Relaxed structures: I4/mmm In(001) on I4/mmm NbGa3(001)

5 cells of In(001) on 4 of NbGa3(001), with [2-10] along [100]; the film is strained by +2.2% and +2.2% in the plane and −4.1% along its normal. The learned potential PET-MAD placed the film on the substrate, for up to three pairs of terminations. DFT then relaxed up to 6 Å on each side of the interface, with the rest of the substrate held and the rest of the film rigid, and the same atoms of each slab alone.

The interface (Ga36In25Nb12), relaxed in r2SCAN+rVV10:
73
Lattice="7.5579 0 0 0 7.5579 0 0 0 35.84" pbc="T T F"
Ga 1.885 0.005 6.637
Ga 5.664 0.005 6.637
Ga 0.001 1.897 6.65
Ga 3.78 1.897 6.65
Ga 1.885 3.784 6.637
Ga 5.664 3.784 6.637
Ga 0.001 5.676 6.65
Ga 3.78 5.676 6.65
Ga 1.895 1.889 8.809
Ga 5.674 1.889 8.809
Ga 1.895 5.668 8.809
Ga 5.674 5.668 8.809
Nb 0.003 3.777 8.971
Nb 3.782 3.777 8.971
Nb 0.003 7.556 8.971
Nb 3.782 7.556 8.971
Ga 1.891 0.002 11.07
Ga 5.67 0.002 11.07
Ga 0.003 1.89 11.07
Ga 3.782 1.89 11.07
Ga 1.891 3.781 11.07
Ga 5.67 3.781 11.07
Ga 0.003 5.669 11.07
Ga 3.782 5.669 11.07
Ga 0.005 0 13.29
Ga 3.784 0 13.257
Nb 1.885 1.898 13.27
Nb 5.682 1.898 13.269
Ga 0.005 3.779 13.324
Ga 3.784 3.779 13.29
Nb 1.886 5.66 13.269
Nb 5.682 5.66 13.268
Ga 1.887 0.002 15.447
Ga 3.788 1.9 15.448
Ga 3.784 5.659 15.446
Ga 5.685 7.556 15.447
Ga 0.005 1.894 15.536
Ga 1.893 3.779 15.535
Ga 5.679 3.781 15.537
Ga 0.007 5.665 15.536
Nb 3.789 -0.001 17.436
Nb 0.006 0 17.572
Nb 3.787 3.783 17.572
Nb 0.009 3.78 17.813
Ga 1.948 1.836 17.888
Ga 5.621 1.84 17.902
Ga 1.953 5.723 17.903
Ga 5.624 5.725 17.91
In 7.556 1.536 20.098
In 2.249 3.761 20.096
In 5.322 3.795 20.099
In 0.03 6.02 20.096
In 3.784 0.04 20.22
In 2.113 1.52 22.417
In 5.321 1.689 22.407
In 2.308 5.889 22.398
In 5.474 6.066 22.389
In 0.034 3.813 22.882
In 3.832 0.055 25.119
In 6.855 1.567 25.119
In 2.321 3.078 25.119
In 5.344 4.59 25.119
In 0.809 6.101 25.119
In 1.566 0.804 27.387
In 4.589 2.315 27.387
In 0.054 3.827 27.387
In 3.077 5.338 27.387
In 6.1 6.85 27.387
In 3.833 0.053 29.679
In 6.856 1.565 29.679
In 2.321 3.077 29.679
In 5.345 4.588 29.679
In 0.81 6.1 29.679

The strained slab of I4/mmm In(001) alone (In25), relaxed in r2SCAN+rVV10:
25
Lattice="7.5579 0 0 0 7.5579 0 0 0 22.4" pbc="T T F"
In 3.839 0.054 6.449
In 0.814 6.084 6.447
In 6.859 1.549 6.462
In 2.325 3.057 6.452
In 5.36 4.581 6.455
In 1.572 0.788 8.847
In 4.592 2.314 8.847
In 0.064 3.818 8.847
In 3.084 5.332 8.827
In 6.104 6.841 8.848
In 3.83 0.041 11.202
In 6.853 1.552 11.202
In 2.318 3.064 11.202
In 5.341 4.575 11.202
In 0.806 6.087 11.202
In 1.563 0.789 13.471
In 4.586 2.301 13.471
In 0.051 3.812 13.471
In 3.075 5.324 13.471
In 6.098 6.836 13.471
In 3.83 0.039 15.762
In 6.854 1.55 15.762
In 2.319 3.062 15.762
In 5.342 4.574 15.762
In 0.807 6.085 15.762

The interface (Ga36In25Nb12), relaxed in r2SCAN+rVV10:
73
Lattice="7.5579 0 0 0 7.5579 0 0 0 35.84" pbc="T T F"
Ga 0.009 3.773 6.578
Ga 3.788 3.773 6.578
Ga 0.009 7.551 6.578
Ga 3.788 7.551 6.578
Nb 1.894 1.888 7.053
Nb 5.673 1.888 7.053
Nb 1.894 5.667 7.053
Nb 5.673 5.667 7.053
Ga 1.894 -0.001 9.087
Ga 5.673 -0.001 9.087
Ga 0.004 1.89 9.087
Ga 3.783 1.89 9.087
Ga 1.894 3.778 9.087
Ga 5.673 3.778 9.087
Ga 0.004 5.669 9.087
Ga 3.783 5.669 9.087
Ga 1.893 1.888 11.203
Ga 5.672 1.888 11.203
Ga 1.893 5.667 11.203
Ga 5.672 5.667 11.203
Nb 0.002 -0.001 11.341
Nb 3.781 -0.001 11.341
Nb 0.002 3.778 11.341
Nb 3.781 3.778 11.341
Ga 1.9 0.002 13.441
Ga 0.002 1.886 13.439
Ga 3.782 1.877 13.442
Ga 1.891 3.771 13.437
Ga 5.67 3.776 13.447
Ga 0.007 5.667 13.444
Ga 3.777 5.674 13.445
Ga 5.664 7.555 13.447
Ga -0.001 3.776 15.596
Ga 3.783 3.77 15.58
Ga 0.001 7.556 15.588
Nb 1.886 1.878 15.69
Nb 1.897 5.654 15.709
Ga 3.781 7.546 15.663
Nb 5.665 1.888 15.753
Nb 5.679 5.671 15.772
Ga 0.038 1.923 17.831
Ga 3.742 1.883 17.822
Ga 1.868 3.782 17.821
Ga 3.768 5.612 17.826
Ga 0.02 5.669 17.835
Ga 1.869 7.546 17.791
Ga 5.689 0.015 17.858
Ga 5.674 3.762 17.852
In 3.764 7.38 19.997
In 2.428 2.759 20.342
In 6.922 1.062 20.367
In 0.822 5.592 20.43
In 5.531 4.032 20.522
In 1.658 0.289 22.524
In 4.642 1.789 22.544
In 3.25 4.905 22.507
In 6.178 6.403 22.514
In 0.209 3.315 22.622
In 6.967 1.077 24.884
In 2.433 2.588 24.884
In 5.456 4.1 24.884
In 0.921 5.611 24.884
In 3.944 7.123 24.884
In 1.678 0.314 27.152
In 4.701 1.825 27.152
In 0.166 3.337 27.152
In 3.189 4.848 27.152
In 6.212 6.36 27.152
In 6.968 1.075 29.444
In 2.433 2.586 29.444
In 5.457 4.098 29.444
In 0.922 5.61 29.444
In 3.945 7.121 29.444
